Relaxed surfaces of PdTiPb (P-4)

Miller indices refer to the conventional cell with roughly a = 14.0 Å, c = 6.3 Å. A slab's termination, or an adsorbate's site, needn't be the most stable one. Unless it was free, the lattice is the bulk crystal's, which may come from another functional.

A (100) slab (40 Pb, 40 Pd and 40 Ti atoms), relaxed in r2SCAN with the first 48 atoms held:
120
Lattice="12.5557 0 0 0 13.9946 0 0 0 28.6946" pbc="T T F"
Pd 6.266 12.576 11.613
Pd 12.544 12.576 11.613
Pb 1.578 0.699 12.228
Ti 4.7 0.682 12.227
Pb 7.856 0.699 12.228
Ti 10.978 0.682 12.227
Ti 1.571 7.708 12.248
Pb 4.714 7.71 12.247
Ti 7.849 7.708 12.248
Pb 10.992 7.71 12.247
Pd 0 2.794 12.918
Pd 6.278 2.794 12.918
Pd 3.13 9.796 12.953
Pd 9.408 9.796 12.953
Pb 1.564 4.897 13.634
Ti 4.707 4.898 13.637
Pb 7.842 4.897 13.634
Ti 10.985 4.898 13.637
Ti 1.559 11.894 13.666
Pb 4.688 11.889 13.687
Ti 7.837 11.894 13.666
Pb 10.966 11.889 13.687
Pd 3.12 0 14.347
Pd 9.398 0 14.347
Pd 0 6.997 14.347
Pd 6.278 6.997 14.347
Ti 1.559 2.101 15.029
Pb 4.688 2.105 15.007
Ti 7.837 2.101 15.029
Pb 10.966 2.105 15.007
Pb 1.564 9.098 15.06
Ti 4.707 9.096 15.058
Pb 7.842 9.098 15.06
Ti 10.985 9.096 15.058
Pd 3.13 4.198 15.742
Pd 9.408 4.198 15.742
Pd 0 11.2 15.777
Pd 6.278 11.2 15.777
Ti 1.571 6.287 16.446
Pb 4.714 6.284 16.448
Ti 7.849 6.287 16.446
Pb 10.992 6.284 16.448
Pb 1.578 13.295 16.466
Ti 4.7 13.313 16.468
Pb 7.856 13.295 16.466
Ti 10.978 13.313 16.468
Pd 6.266 1.419 17.082
Pd 12.544 1.419 17.082
Pd 3.606 6.952 7.639
Pb 4.983 9.318 7.597
Pb 8.108 1.891 7.816
Pb 1.426 1.703 7.925
Pb 10.483 8.494 8.032
Pd 3.743 0.013 8.055
Pb 5.98 12.411 8.151
Ti 11.067 1.846 8.267
Ti 7.712 9.399 8.262
Pd 12.53 3.945 8.808
Pd 6.6 4.077 8.875
Pd 9.543 11.067 8.942
Pd 3.453 11.357 8.907
Pb 1.558 6.122 9.187
Pb 8.109 6.44 9.177
Pb 11.248 13.194 9.201
Ti 4.976 6.242 9.474
Ti 5.887 1.011 9.552
Ti 11.179 6.189 9.595
Ti 1.73 13.368 9.566
Ti 8.182 13.174 9.694
Ti 3.17 8.46 9.797
Pd 6.229 8.388 10.077
Pd 9.51 1.315 10.194
Pd 3.202 1.4 10.229
Pd 0.051 8.299 10.166
Ti 1.583 3.462 10.784
Ti 7.885 3.504 10.813
Pb 4.725 3.561 10.775
Pb 1.545 10.554 10.753
Ti 4.709 10.565 10.844
Pb 10.928 3.5 10.897
Pb 7.808 10.461 10.948
Ti 11.043 10.463 10.858
Pd 9.38 5.64 11.537
Pd 3.104 5.651 11.48
Pd 9.381 8.344 17.215
Pd 3.102 8.354 17.158
Pb 1.53 3.534 17.747
Ti 4.765 3.532 17.836
Pb 4.65 10.495 17.797
Pb 7.823 3.44 17.942
Ti 10.986 3.43 17.85
Pb 11.002 10.434 17.92
Ti 1.607 10.491 17.881
Ti 7.861 10.533 17.911
Pd 6.329 5.695 18.529
Pd 9.48 12.595 18.466
Pd 3.232 12.68 18.5
Pd 12.507 5.606 18.618
Ti 9.448 5.535 18.898
Ti 1.904 0.82 19.001
Ti 8.008 0.627 19.129
Ti 4.901 7.806 19.099
Ti 12.165 12.983 19.143
Ti 11.254 7.753 19.221
Pb 4.97 0.8 19.493
Pb 1.831 7.555 19.518
Pb 7.836 7.873 19.507
Pd 9.731 2.637 19.788
Pd 3.265 2.928 19.753
Pd 0.322 9.917 19.82
Pd 6.252 10.049 19.887
Ti 1.434 4.596 20.433
Ti 4.789 12.149 20.427
Pb 12.258 1.583 20.544
Pd 10.021 13.982 20.64
Pb 4.206 5.501 20.663
Pb 7.704 12.292 20.769
Pb 1.83 12.103 20.879
Pb 11.261 4.677 21.097
Pd 9.884 7.043 21.056

A (100) slab (40 Pb, 40 Pd and 40 Ti atoms), relaxed in r2SCAN with the first 48 atoms held:
120
Lattice="12.5557 0 0 0 13.9946 0 0 0 28.6946" pbc="T T F"
Pd 6.266 12.576 11.613
Pd 12.544 12.576 11.613
Pb 1.578 0.699 12.228
Ti 4.7 0.682 12.227
Pb 7.856 0.699 12.228
Ti 10.978 0.682 12.227
Ti 1.571 7.708 12.248
Pb 4.714 7.71 12.247
Ti 7.849 7.708 12.248
Pb 10.992 7.71 12.247
Pd 0 2.794 12.918
Pd 6.278 2.794 12.918
Pd 3.13 9.796 12.953
Pd 9.408 9.796 12.953
Pb 1.564 4.897 13.634
Ti 4.707 4.898 13.637
Pb 7.842 4.897 13.634
Ti 10.985 4.898 13.637
Ti 1.559 11.894 13.666
Pb 4.688 11.889 13.687
Ti 7.837 11.894 13.666
Pb 10.966 11.889 13.687
Pd 3.12 0 14.347
Pd 9.398 0 14.347
Pd 0 6.997 14.347
Pd 6.278 6.997 14.347
Ti 1.559 2.101 15.029
Pb 4.688 2.105 15.007
Ti 7.837 2.101 15.029
Pb 10.966 2.105 15.007
Pb 1.564 9.098 15.06
Ti 4.707 9.096 15.058
Pb 7.842 9.098 15.06
Ti 10.985 9.096 15.058
Pd 3.13 4.198 15.742
Pd 9.408 4.198 15.742
Pd 0 11.2 15.777
Pd 6.278 11.2 15.777
Ti 1.571 6.287 16.446
Pb 4.714 6.284 16.448
Ti 7.849 6.287 16.446
Pb 10.992 6.284 16.448
Pb 1.578 13.295 16.466
Ti 4.7 13.313 16.468
Pb 7.856 13.295 16.466
Ti 10.978 13.313 16.468
Pd 6.266 1.419 17.082
Pd 12.544 1.419 17.082
Pd 3.692 7.093 7.63
Pd 2.845 13.663 7.565
Pb 5.226 9.413 7.678
Pb 8.134 2.05 7.758
Pb 1.284 1.827 8.03
Pb 10.829 8.796 8.103
Ti 10.985 1.943 8.261
Ti 8.004 8.998 8.289
Pd 12.4 4.083 8.792
Pd 6.488 4.109 8.891
Pd 3.294 11.089 8.865
Pd 9.462 11.125 8.878
Pb 1.57 6.128 9.11
Pb 5.056 13.155 9.066
Pb 8.069 6.329 9.184
Pb 11.187 13.253 9.232
Ti 4.96 6.239 9.488
Ti 11.084 6.28 9.523
Ti 8.021 13.254 9.484
Ti 1.674 13.258 9.581
Ti 6.31 1.457 9.845
Ti 3.185 8.404 9.765
Pd 3.235 1.241 10.143
Pd 6.273 8.365 10.136
Pd 9.426 1.334 10.166
Pd 0.087 8.276 10.175
Ti 1.536 3.467 10.739
Pb 4.598 3.531 10.795
Ti 7.896 3.583 10.831
Pb 1.51 10.502 10.824
Ti 4.733 10.543 10.836
Ti 11.016 10.495 10.822
Pb 10.908 3.498 10.908
Pb 7.822 10.49 10.891
Pd 3.074 5.668 11.465
Pd 9.397 5.662 11.553
Pd 3.119 8.332 17.141
Pd 9.352 8.327 17.23
Pb 1.544 3.505 17.804
Pb 4.63 10.496 17.786
Ti 4.738 3.5 17.873
Pb 7.787 3.493 17.87
Ti 11.011 3.451 17.859
Ti 1.618 10.411 17.863
Pb 10.876 10.464 17.9
Ti 7.814 10.528 17.955
Pd 6.365 5.718 18.52
Pd 3.148 12.66 18.529
Pd 12.55 5.63 18.558
Pd 9.513 12.753 18.551
Ti 0.032 12.537 18.85
Ti 9.463 5.591 18.93
Ti 7.952 0.736 19.114
Ti 1.743 0.741 19.21
Ti 4.806 7.714 19.171
Ti 11.238 7.755 19.207
Pb 4.909 0.741 19.462
Pb 1.791 7.666 19.511
Pb 11.334 0.839 19.629
Pb 7.848 7.867 19.585
Pd 3.184 2.87 19.817
Pd 9.571 2.905 19.83
Pd 0.21 9.886 19.803
Pd 6.123 9.912 19.903
Ti 1.726 4.997 20.406
Ti 4.707 12.052 20.434
Pb 4.551 5.198 20.592
Pb 7.562 12.167 20.664
Pb 1.856 11.944 20.937
Pb 11.504 4.581 21.017
Pd 9.123 0.332 21.129
Pd 9.97 6.901 21.065

A (100) slab (20 Pb, 20 Pd and 20 Ti atoms), relaxed in r2SCAN with the first 28 atoms held:
60
Lattice="6.2779 0 0 0 13.9946 0 0 0 29.4085" pbc="T T F"
Ti 1.575 3.501 12.198
Pb 4.693 3.492 12.209
Pb 1.584 10.513 12.219
Ti 4.703 10.524 12.228
Pd 3.148 5.603 12.925
Pd 6.266 12.576 12.989
Pb 1.578 0.699 13.605
Ti 4.7 0.682 13.604
Ti 1.571 7.708 13.625
Pb 4.714 7.71 13.624
Pd 0 2.794 14.295
Pd 3.13 9.796 14.329
Pb 1.564 4.897 15.011
Ti 4.707 4.898 15.014
Ti 1.559 11.894 15.043
Pb 4.688 11.889 15.064
Pd 3.12 0 15.724
Pd 0 6.997 15.724
Ti 1.559 2.101 16.406
Pb 4.688 2.105 16.384
Pb 1.564 9.098 16.437
Ti 4.707 9.096 16.435
Pd 3.13 4.198 17.119
Pd 0 11.2 17.154
Ti 1.571 6.287 17.823
Pb 4.714 6.284 17.824
Pb 1.578 13.295 17.843
Ti 4.7 13.313 17.844
Pd 3.245 2.851 7.535
Pb 5.08 5.049 7.708
Ti 1.81 4.745 8.365
Pd 3.26 6.961 8.843
Pd 3.145 0.139 8.901
Pb 1.082 1.823 9.103
Pb 5.025 9.23 9.089
Ti 4.584 2.332 9.503
Ti 1.755 9.064 9.615
Pd 0.048 4.227 10.152
Pd 3.213 11.195 10.166
Pb 5.081 13.296 10.596
Ti 4.714 6.333 10.772
Pb 1.567 6.345 10.868
Ti 1.727 13.254 10.942
Pd 3.103 1.401 11.481
Pd 6.27 8.44 11.511
Pd 6.275 1.42 18.467
Pd 3.154 8.393 18.534
Ti 4.863 3.5 19.1
Pb 4.658 10.521 19.23
Ti 1.56 10.53 19.275
Pb 1.767 3.407 19.482
Pd 0.118 5.647 19.826
Pd 3.228 12.738 19.924
Ti 4.927 7.783 20.409
Ti 1.247 0.345 20.533
Pb 4.596 1.122 20.739
Pb 1.911 7.59 20.946
Pd 0.165 9.855 21.171
Ti 5.402 12.451 21.328
Pb 1.792 11.958 22.202

A (001) slab (40 Pb, 40 Pd and 40 Ti atoms), relaxed in r2SCAN with the first 49 atoms held:
120
Lattice="13.9946 0 0 0 13.9946 0 0 0 27.2563" pbc="T T F"
Ti 9.118 0.682 12.05
Pb 6.337 2.105 12.038
Pb 10.513 3.492 12.044
Pb 0.699 4.878 12.05
Pb 13.295 9.116 12.05
Pb 3.482 10.503 12.044
Pb 7.657 11.889 12.038
Ti 4.877 13.313 12.05
Ti 13.278 2.154 12.061
Ti 3.501 3.471 12.053
Ti 7.708 4.898 12.057
Pb 4.897 6.284 12.064
Ti 11.894 6.316 12.069
Ti 2.101 7.679 12.069
Pb 9.098 7.71 12.064
Ti 6.287 9.096 12.057
Ti 10.493 10.524 12.053
Ti 0.717 11.841 12.061
Pb 1.993 0.663 12.3
Pb 12.002 13.332 12.3
Pd 4.263 1.419 13.616
Pd 8.427 2.794 13.628
Pd 12.576 4.263 13.64
Pd 2.794 5.568 13.628
Pd 6.997 6.997 13.628
Pd 11.2 8.427 13.628
Pd 1.419 9.732 13.64
Pd 5.568 11.2 13.628
Pd 9.732 12.576 13.616
Pb 13.332 1.993 14.956
Pb 0.663 12.002 14.956
Ti 2.154 0.717 15.196
Pb 9.116 0.699 15.207
Ti 6.316 2.101 15.187
Pb 3.492 3.482 15.213
Ti 10.524 3.501 15.203
Ti 0.682 4.877 15.206
Pb 7.71 4.897 15.192
Ti 4.898 6.287 15.199
Pb 11.889 6.337 15.218
Pb 2.105 7.657 15.218
Ti 9.096 7.708 15.199
Pb 6.284 9.098 15.192
Ti 13.313 9.118 15.206
Ti 3.471 10.493 15.203
Pb 10.503 10.513 15.213
Ti 7.679 11.894 15.187
Pb 4.878 13.295 15.207
Ti 11.841 13.278 15.196
Pd 6.997 6.997 7.491
Pd 8.639 2.612 7.613
Pd 5.355 11.382 7.613
Pd 12.441 4.303 7.651
Pd 1.553 9.692 7.651
Pb 13.396 1.907 8.473
Pb 0.598 12.088 8.473
Pb 3.514 3.576 8.725
Pb 11.793 6.703 8.723
Pb 2.202 7.292 8.723
Pb 10.48 10.418 8.725
Pb 9.21 0.27 8.769
Pb 7.788 4.847 8.822
Pb 6.206 9.148 8.822
Pb 4.784 13.724 8.769
Ti 2.172 0.922 9.007
Ti 4.969 6.256 9.022
Ti 9.025 7.739 9.022
Ti 11.822 13.072 9.007
Ti 6.477 2.114 9.053
Ti 10.569 3.429 9.065
Ti 0.526 4.851 9.087
Ti 13.468 9.143 9.087
Ti 3.426 10.566 9.065
Ti 7.517 11.881 9.053
Pd 0 0 10.463
Pd 6.997 0 10.488
Pd 11.254 1.335 10.458
Pd 1.394 2.785 10.506
Pd 5.636 4.197 10.49
Pd 9.849 5.618 10.495
Pd 0 6.997 10.499
Pd 4.146 8.377 10.495
Pd 8.359 9.797 10.49
Pd 12.601 11.21 10.506
Pd 2.74 12.659 10.458
Pd 11.224 1.384 16.75
Pd 2.771 12.611 16.75
Pd 0 0 16.784
Pd 6.997 0 16.752
Pd 1.345 2.763 16.794
Pd 5.61 4.172 16.767
Pd 9.798 5.643 16.753
Pd 0 6.997 16.784
Pd 4.196 8.352 16.753
Pd 8.384 9.823 16.767
Pd 12.65 11.232 16.794
Ti 9.155 0.546 18.169
Ti 13.123 2.221 18.233
Ti 3.475 3.49 18.173
Ti 7.795 4.858 18.212
Ti 11.839 6.44 18.186
Ti 2.156 7.554 18.186
Ti 6.2 9.137 18.212
Ti 10.52 10.504 18.173
Ti 0.872 11.774 18.233
Ti 4.84 13.448 18.169
Pb 6.667 2.177 18.521
Pb 10.466 3.511 18.508
Pb 0.382 4.823 18.537
Pb 5.173 6.346 18.529
Pb 8.822 7.648 18.529
Pb 13.613 9.171 18.537
Pb 3.529 10.484 18.508
Pb 7.327 11.818 18.521
Pb 1.883 0.605 18.775
Pb 12.111 13.389 18.775
Pd 4.268 1.555 19.589
Pd 2.81 5.481 19.574
Pd 11.185 8.514 19.574
Pd 9.726 12.44 19.589

A (120) slab (40 Pb, 40 Pd and 40 Ti atoms), relaxed in r2SCAN with the first 50 atoms held:
120
Lattice="6.2779 0 0 0 31.2929 0 0 0 27.2356" pbc="T T F"
Ti 1.571 1.555 12.048
Pb 4.714 1.552 12.048
Ti 4.7 10.946 12.026
Pb 1.578 10.961 12.035
Ti 1.575 14.097 12.029
Pb 4.693 14.083 12.035
Ti 1.578 20.367 12.046
Ti 4.71 23.428 12.013
Ti 1.568 26.639 12.012
Ti 4.703 29.704 12.038
Pb 1.564 4.689 12.066
Ti 4.707 4.689 12.063
Ti 1.559 7.814 12.069
Pb 4.688 7.8 12.086
Pb 1.59 17.244 12.076
Ti 4.719 17.226 12.063
Pb 4.699 20.358 12.062
Pb 1.328 23.548 12.134
Pb 4.95 26.519 12.132
Pb 1.584 29.71 12.052
Pd 3.148 3.125 13.616
Pd 0 6.249 13.647
Pd 3.12 9.388 13.618
Pd 0 12.526 13.589
Pd 3.148 15.651 13.62
Pd 0 18.805 13.627
Pd 3.14 21.96 13.62
Pd 3.139 25.034 13.618
Pd 3.14 28.109 13.616
Pd 0 31.264 13.609
Pb 4.688 10.976 15.149
Pb 4.95 23.55 15.104
Pb 1.328 26.52 15.102
Pb 1.59 1.532 15.159
Ti 4.719 1.549 15.173
Ti 1.575 4.679 15.206
Pb 4.693 4.693 15.201
Pb 1.578 7.815 15.2
Ti 4.7 7.83 15.209
Ti 1.559 10.962 15.167
Pb 1.564 14.087 15.17
Ti 4.707 14.087 15.173
Ti 1.571 17.221 15.187
Pb 4.714 17.223 15.187
Pb 1.584 20.359 15.184
Ti 4.703 20.364 15.197
Ti 1.568 23.43 15.224
Ti 4.71 26.64 15.222
Ti 1.578 29.701 15.189
Pb 4.699 29.71 15.174
Pd 3.124 3.157 7.605
Pd 3.299 9.375 7.581
Pd 2.778 15.504 7.617
Pd 0.298 18.824 7.561
Pd 3.366 28.248 7.598
Pd 3.121 12.462 7.664
Pd 5.873 25.007 7.69
Pb 5.266 11.069 8.59
Pb 1.362 1.35 8.699
Pb 4.934 4.902 8.716
Pb 1.448 7.571 8.669
Pb 0.973 13.798 8.729
Pb 4.67 17.197 8.652
Pb 1.982 20.648 8.697
Pb 1.511 26.643 8.724
Pb 5 30.092 8.703
Pb 4.251 23.132 8.777
Ti 1.762 29.683 9.04
Ti 4.566 1.712 9.08
Ti 1.678 4.597 9.075
Ti 4.678 7.823 9.073
Ti 1.838 10.634 9.116
Ti 4.418 14.268 9.082
Ti 1.551 17.254 9.065
Ti 5.007 20.136 9.095
Ti 4.626 26.671 9.113
Ti 1.261 23.702 9.17
Pd 0.027 21.832 10.432
Pd 6.253 28.242 10.429
Pd 3.135 0.011 10.498
Pd 0.009 3.123 10.481
Pd 3.149 6.233 10.502
Pd 0.036 9.293 10.513
Pd 3.153 12.486 10.468
Pd 6.236 15.737 10.51
Pd 3.178 18.768 10.466
Pd 3.09 25.084 10.519
Pd 3.159 0.004 16.746
Pd 6.242 3.069 16.719
Pd 6.266 9.408 16.743
Pd 3.162 12.573 16.748
Pd 3.112 18.758 16.734
Pd 3.111 24.98 16.69
Pd 3.152 6.267 16.771
Pd 0.037 15.684 16.751
Pd 6.271 21.845 16.789
Pd 0.028 28.238 16.83
Ti 4.161 10.373 17.942
Ti 2.088 8.424 17.978
Ti 1.487 1.525 18.139
Ti 1.781 14.248 18.142
Ti 4.697 23.432 18.115
Ti 1.391 26.353 18.07
Ti 4.893 29.95 18.147
Ti 4.613 4.664 18.193
Ti 4.678 17.244 18.171
Ti 1.577 20.314 18.193
Pb 4.487 1.758 18.541
Pb 1.541 4.648 18.473
Pb 4.952 7.599 18.535
Pb 1.347 11.22 18.476
Pb 5.05 13.807 18.481
Pb 4.682 20.301 18.538
Pb 1.749 23.255 18.536
Pb 4.35 26.834 18.47
Pb 1.405 17.39 18.563
Pb 1.905 29.51 18.576
Pd 6.109 24.99 19.511
Pd 0.093 0.033 19.627
Pd 3.312 15.659 19.59

A (101) slab (40 Pb, 40 Pd and 40 Ti atoms), relaxed in r2SCAN with the first 43 atoms held:
120
Lattice="13.9946 0 0 0 15.3382 0 0 0 27.3099" pbc="T T F"
Pd 2.749 2.598 11.916
Ti 6.316 6.418 11.934
Pd 2.794 10.219 11.937
Ti 6.287 14.081 11.926
Pb 13.295 14.103 11.925
Pb 13.332 6.414 12.188
Pd 12.618 1.346 12.476
Pb 9.116 5.131 12.489
Ti 2.154 5.151 12.492
Pd 12.576 9.023 12.46
Ti 2.101 12.783 12.495
Pb 9.098 12.814 12.487
Pd 8.392 0.027 13.078
Ti 11.841 3.843 13.079
Pb 4.878 3.855 13.062
Pd 8.427 7.689 13.072
Pb 4.897 11.513 13.071
Ti 11.894 11.539 13.053
Pd 4.263 6.438 13.646
Ti 7.708 10.251 13.644
Pd 4.198 14.077 13.637
Ti 7.679 2.584 13.653
Pb 0.699 10.236 13.659
Pb 0.663 2.777 13.82
Ti 3.471 1.3 14.212
Pb 10.503 1.314 14.195
Ti 3.501 8.95 14.232
Pb 10.513 8.973 14.232
Pd 0 12.801 14.199
Pb 6.284 0.031 14.793
Ti 13.313 0.043 14.772
Pd 9.732 3.849 14.807
Pb 6.337 7.711 14.805
Ti 13.278 7.746 14.764
Pd 9.796 11.532 14.779
Pb 1.993 6.288 15.156
Pd 5.568 2.59 15.36
Ti 9.118 6.407 15.377
Pd 5.603 10.258 15.369
Pb 2.105 14.044 15.359
Ti 9.096 14.098 15.355
Pb 12.002 5.078 15.699
Pb 11.889 12.84 15.899
Pd 8.833 12.572 7.726
Pb 10.615 6.126 8.183
Pb 11.22 13.959 8.222
Pb 6.218 12.311 8.533
Pb 6.28 4.724 8.78
Pd 9.99 0.977 9.203
Pd 9.869 8.662 9.225
Pb 2.758 4.232 9.319
Ti 13.154 5.245 9.282
Pb 2.063 11.168 9.337
Ti 13.406 12.476 9.413
Ti 9.269 3.78 9.717
Pd 5.759 7.381 9.745
Ti 9.297 11.304 9.739
Pd 5.831 14.934 9.715
Ti 8.526 13.99 9.758
Pb 12.153 2.522 9.877
Ti 8.377 6.32 9.882
Pb 12.1 10.073 9.929
Pd 1.188 6.427 10.219
Ti 5.018 2.552 10.329
Ti 4.828 10.102 10.259
Pd 1.467 13.815 10.298
Ti 4.165 12.724 10.413
Pb 7.729 1.345 10.68
Pb 7.654 9.045 10.75
Pd 11.216 5.163 10.812
Ti 0.714 8.946 10.84
Pd 11.213 12.713 10.785
Pd 0.484 3.744 10.853
Ti 0.733 1.184 11.044
Pb 3.516 0.089 11.193
Pb 3.457 7.574 11.215
Pd 6.953 11.645 11.245
Ti 10.574 0.031 11.36
Pd 7.021 3.896 11.357
Ti 10.584 7.722 11.365
Pd 1.392 1.238 16.011
Ti 4.941 5.107 15.99
Pd 1.319 8.88 15.976
Ti 4.985 12.831 15.998
Pd 11.312 0.143 16.495
Ti 0.766 3.798 16.493
Pd 11.203 7.663 16.505
Ti 0.666 11.411 16.545
Pb 7.733 11.588 16.639
Pb 7.767 3.619 16.759
Ti 10.76 2.64 16.96
Pd 7.081 6.315 16.999
Ti 10.489 10.12 17.028
Pb 3.471 10.247 16.961
Pd 7.031 14.187 17.039
Pb 3.47 2.689 17.247
Pd 0.174 6.226 17.275
Ti 13.959 14.048 17.417
Ti 6.033 1.122 17.579
Pd 2.778 5.29 17.563
Ti 6.521 8.858 17.588
Pd 2.84 12.823 17.653
Pb 13.354 1.444 18.009
Pb 13.26 8.918 17.977
Pb 8.897 0.758 18.101
Pd 12.634 4.031 18.128
Pd 12.724 11.543 18.1
Ti 2.47 15.331 18.141
Ti 2.313 7.73 18.195
Ti 11.781 6.358 18.604
Pb 9.143 7.346 18.554
Pb 4.955 6.484 18.745
Pd 8.561 9.997 18.664
Pb 5.198 13.836 19.132
Pd 4.464 9.133 19.17
Pd 4.299 1.092 19.372
Ti 3.68 11.545 19.611
Pb 0.923 12.259 19.723
Pd 0.659 15.025 19.687
Pb 0.294 6.781 20.047

A (201) slab (60 Pb, 60 Pd and 60 Ti atoms), relaxed in r2SCAN with the first 86 atoms held:
180
Lattice="13.9946 0 0 0 18.8015 0 0 0 30.1358" pbc="T T F"
Pd 12.618 8.434 11.793
Pd 5.603 17.804 11.833
Ti 13.278 15.227 12.023
Ti 6.287 5.788 12.062
Pb 13.295 5.808 12.054
Pb 6.337 15.206 12.072
Pd 6.997 3.176 12.294
Ti 0.682 0.544 12.536
Pb 7.71 0.569 12.533
Ti 7.679 9.972 12.537
Pb 0.663 10.207 12.637
Pd 8.392 7.362 12.768
Pb 1.993 13.958 12.84
Pd 1.377 16.719 12.795
Ti 2.101 4.725 12.999
Pb 9.098 4.752 12.982
Ti 9.118 14.138 13.014
Pd 2.794 2.112 13.249
Pd 9.732 11.529 13.251
Pb 10.503 8.927 13.44
Ti 3.471 8.919 13.46
Pb 3.492 18.303 13.463
Ti 10.524 18.324 13.457
Pd 4.198 6.305 13.693
Pb 12.002 12.971 13.726
Pd 11.245 15.699 13.712
Pb 4.897 3.69 13.935
Ti 11.894 3.71 13.91
Ti 4.877 13.124 13.924
Pd 12.576 1.133 14.112
Pd 5.568 10.498 14.161
Pb 6.284 7.888 14.4
Ti 13.313 7.893 14.377
Ti 6.316 17.292 14.404
Pd 0 5.26 14.617
Pd 0 14.673 14.631
Pd 6.997 14.686 14.645
Pb 13.332 17.366 14.648
Pb 0.699 2.653 14.884
Ti 7.708 2.663 14.865
Ti 0.717 12.021 14.9
Pb 7.657 12.072 14.884
Pd 8.427 0.048 15.101
Pd 1.419 9.396 15.132
Pb 2.105 6.798 15.343
Ti 9.096 6.849 15.323
Pb 9.116 16.236 15.325
Ti 2.154 16.256 15.322
Pd 9.796 4.229 15.556
Pd 2.749 13.649 15.551
Ti 3.501 1.603 15.822
Pb 10.513 1.625 15.815
Pb 3.482 11.036 15.806
Ti 10.493 11.046 15.784
Pd 11.2 8.433 16.012
Pd 4.263 17.834 16.029
Pb 11.889 5.816 16.224
Ti 4.898 5.791 16.272
Pb 4.878 15.195 16.259
Ti 11.841 15.189 16.279
Pd 5.603 3.195 16.506
Pd 12.618 12.627 16.466
Pb 6.337 0.597 16.745
Ti 13.278 0.618 16.696
Ti 6.287 9.98 16.735
Pb 13.295 10 16.727
Pd 6.997 7.369 16.967
Ti 0.682 4.737 17.208
Pb 7.71 4.761 17.206
Ti 7.679 14.165 17.21
Pb 0.663 14.399 17.31
Pd 8.392 11.554 17.441
Pd 1.377 2.11 17.467
Pb 1.993 18.15 17.513
Ti 2.101 8.917 17.672
Pb 9.098 8.944 17.655
Ti 9.118 18.331 17.687
Pd 2.794 6.305 17.922
Pd 9.732 15.722 17.924
Pb 3.492 3.694 18.136
Ti 10.524 3.715 18.13
Ti 3.471 13.112 18.133
Pb 10.503 13.12 18.113
Pd 11.245 1.09 18.385
Pd 4.198 10.497 18.366
Pb 12.002 17.163 18.399
Pb 2.501 9.523 8.161
Pd 1.729 12.249 8.273
Pb 4.09 13.866 8.49
Pb 13.178 13.146 8.666
Pd 3.095 16.479 8.907
Pb 11.938 8.331 9.04
Pb 5.41 18.116 8.978
Pd 11.501 11.092 9.162
Pd 4.475 1.964 9.389
Pb 6.773 3.619 9.456
Ti 0.035 10.298 9.528
Ti 4.973 8.722 9.582
Pd 12.634 15.631 9.64
Ti 11.916 18.292 9.616
Pd 5.675 6.212 9.708
Pb 8.003 7.763 9.918
Ti 1.473 14.532 9.882
Pb 0.691 17.319 9.947
Ti 13.251 3.663 9.981
Ti 6.359 12.957 10.035
Pd 13.867 1.085 10.068
Pd 6.869 10.31 10.08
Ti 0.694 7.798 10.213
Pb 2.014 2.634 10.447
Pb 9.08 11.802 10.417
Ti 7.728 17.258 10.406
Pd 1.346 5.204 10.473
Pd 8.43 14.521 10.543
Ti 2.259 11.935 10.556
Ti 2.98 18.79 10.565
Pd 9.718 0.108 10.765
Ti 9.111 2.662 10.777
Ti 11.186 13.576 10.838
Ti 4.31 4.174 11.005
Pd 2.692 9.407 10.968
Pb 3.401 6.83 11.118
Ti 10.491 6.794 11.088
Pb 10.429 16.305 11.114
Pd 11.141 4.283 11.226
Ti 3.592 16.128 11.237
Pd 4.23 13.599 11.332
Ti 11.785 10.84 11.527
Pb 11.782 1.663 11.619
Pd 13.847 12.617 11.623
Ti 5.041 1.533 11.705
Pb 4.826 10.962 11.65
Pb 4.882 7.895 18.538
Ti 11.949 7.779 18.698
Ti 4.832 17.346 18.661
Pd 12.598 5.309 18.783
Pd 5.511 14.729 18.839
Pb 6.257 12.127 18.984
Ti 6.192 2.692 19.122
Ti 13.445 11.998 19.124
Pd 0.053 9.387 19.241
Pd 6.929 0.123 19.325
Pb 13.358 2.736 19.314
Pb 7.614 16.314 19.465
Ti 7.658 6.821 19.59
Ti 0.886 16.109 19.648
Pd 0.166 18.643 19.612
Pd 1.496 13.514 19.746
Pd 8.31 4.289 19.76
Ti 2.383 1.459 19.879
Pb 9.065 1.702 19.851
Pb 0.829 6.74 19.889
Ti 9.033 11.029 20.108
Pd 9.727 8.382 20.213
Pd 2.855 17.783 20.156
Ti 3.601 5.746 20.303
Pb 2.177 10.876 20.324
Ti 10.483 15.309 20.593
Pd 4.258 3.144 20.673
Pb 10.575 5.767 20.691
Pb 11.817 10.033 20.672
Pd 11.136 12.654 20.671
Ti 4.882 9.985 20.751
Ti 11.776 0.507 20.874
Pb 3.542 15.129 20.861
Pd 5.525 7.331 21.07
Pd 12.577 16.848 21.061
Ti 6.252 14.245 21.236
Pb 13.265 14.22 21.195
Pb 4.975 0.467 21.373
Pd 6.844 11.633 21.528
Ti 7.785 18.475 21.698
Pb 6.282 4.731 21.785
Pb 7.554 9 21.756
Pb 0.338 1.391 21.971
Ti 8.971 3.844 22.044
Pd 8.299 15.888 21.995
Pb 8.942 13.246 22.167
Pd 9.691 1.309 22.428
Pb 10.436 17.464 22.739
